Relaxed structures: P4/mbm RbAlF4(001) on P2/c InTaO4(010)

1 cell of RbAlF4(001) on 1 of InTaO4(010), with [010] along [100]; the film is strained by +1.9% and −4.9% in the plane and +1.2% along its normal. The learned potential PET-MAD placed the film on the substrate, for up to three pairs of terminations. DFT then relaxed up to 6 Å on each side of the interface, with the rest of the substrate held and the rest of the film rigid, and the same atoms of each slab alone.

The interface (6 Al, 24 F, 8 In, 32 O, 6 Rb and 8 Ta atoms), relaxed in r2SCAN+rVV10:
84
Lattice="4.8373 0 0 0.1197 5.1607 0 0 0 56" pbc="T T F"
O 3.59 0.309 6.87
O 1.304 2.278 6.87
In 4.924 3.875 7.407
Ta 2.445 1.293 7.989
O 3.54 2.853 8.508
O 1.474 4.894 8.508
O 3.467 0.305 9.656
O 1.427 2.276 9.655
Ta 2.508 3.87 10.102
In 0.03 1.29 10.908
O 3.744 3.086 11.283
O 1.271 4.654 11.282
O 3.685 0.511 12.637
O 1.212 2.07 12.637
In 0.09 3.87 12.978
Ta 2.449 1.29 13.837
O 3.526 2.906 14.25
O 1.491 4.835 14.25
O 3.466 0.326 15.43
O 1.431 2.255 15.43
Ta 2.508 3.87 15.842
In 0.03 1.29 16.702
O 3.745 3.091 17.043
O 1.272 4.65 17.043
O 3.685 0.511 18.418
O 1.212 2.07 18.418
In 0.09 3.87 18.759
Ta 2.449 1.29 19.619
O 3.526 2.906 20.031
O 1.491 4.835 20.031
O 3.466 0.326 21.211
O 1.431 2.255 21.211
Ta 2.508 3.87 21.624
In 0.03 1.29 22.483
O 3.745 3.091 22.824
O 1.272 4.65 22.824
O 3.684 0.511 24.192
O 1.212 2.071 24.191
In 0.089 3.871 24.552
Ta 2.449 1.292 25.378
O 3.523 2.895 25.814
O 1.491 4.85 25.814
O 3.484 0.286 26.975
O 1.409 2.301 26.973
Ta 2.505 3.874 27.472
In 4.866 1.294 28.123
O 3.661 2.914 28.596
O 1.35 4.833 28.598
Rb 4.872 3.904 31.153
F 4.833 1.323 31.956
F 2.453 3.885 32.01
Al 4.821 1.317 33.739
F 3.306 0.301 33.754
F 1.5 2.331 33.784
F 3.95 2.899 33.758
Al 2.461 3.896 33.77
F 0.974 4.896 33.76
F 4.811 1.313 35.514
F 2.466 3.906 35.534
Rb 2.4 1.319 36.912
Rb 4.878 3.9 36.913
F 4.818 1.319 38.298
F 2.46 3.9 38.297
F 3.295 0.313 40.069
Al 4.818 1.319 40.067
F 1.502 2.327 40.069
F 3.941 2.894 40.07
Al 2.459 3.899 40.068
F 0.976 4.902 40.068
F 4.819 1.319 41.837
F 2.459 3.9 41.837
Rb 2.4 1.319 43.222
Rb 4.878 3.9 43.223
F 4.811 1.324 44.626
F 2.461 3.892 44.645
F 3.283 0.315 46.408
Al 4.813 1.315 46.389
F 1.503 2.317 46.411
F 3.928 2.883 46.413
Al 2.453 3.897 46.419
F 0.975 4.904 46.387
F 4.818 1.307 48.163
F 2.444 3.905 48.195
Rb 2.399 1.325 49.065

The strained slab of P4/mbm RbAlF4(001) alone (6 Al, 24 F and 6 Rb atoms), relaxed in r2SCAN+rVV10:
36
Lattice="4.8373 0 0 0.1197 5.1607 0 0 0 32" pbc="T T F"
Rb 4.871 3.901 7.024
F 4.813 1.321 7.889
F 2.452 3.91 7.915
F 3.293 0.31 9.689
Al 4.813 1.325 9.658
F 1.494 2.342 9.683
F 3.943 2.912 9.666
Al 2.454 3.906 9.685
F 0.964 4.899 9.675
F 4.813 1.33 11.432
F 2.456 3.904 11.451
Rb 2.397 1.328 12.839
Rb 4.875 3.909 12.84
F 4.815 1.328 14.225
F 2.457 3.909 14.224
F 3.292 0.322 15.996
Al 4.815 1.328 15.994
F 1.499 2.336 15.995
F 3.937 2.903 15.997
Al 2.456 3.909 15.994
F 0.973 4.911 15.995
F 4.816 1.328 17.764
F 2.456 3.909 17.764
Rb 2.397 1.328 19.149
Rb 4.875 3.909 19.15
F 4.808 1.334 20.553
F 2.458 3.901 20.572
F 3.28 0.325 22.334
Al 4.81 1.324 22.316
F 1.5 2.326 22.338
F 3.925 2.893 22.34
Al 2.45 3.906 22.345
F 0.971 4.913 22.314
F 4.815 1.316 24.09
F 2.441 3.914 24.122
Rb 2.396 1.334 24.991
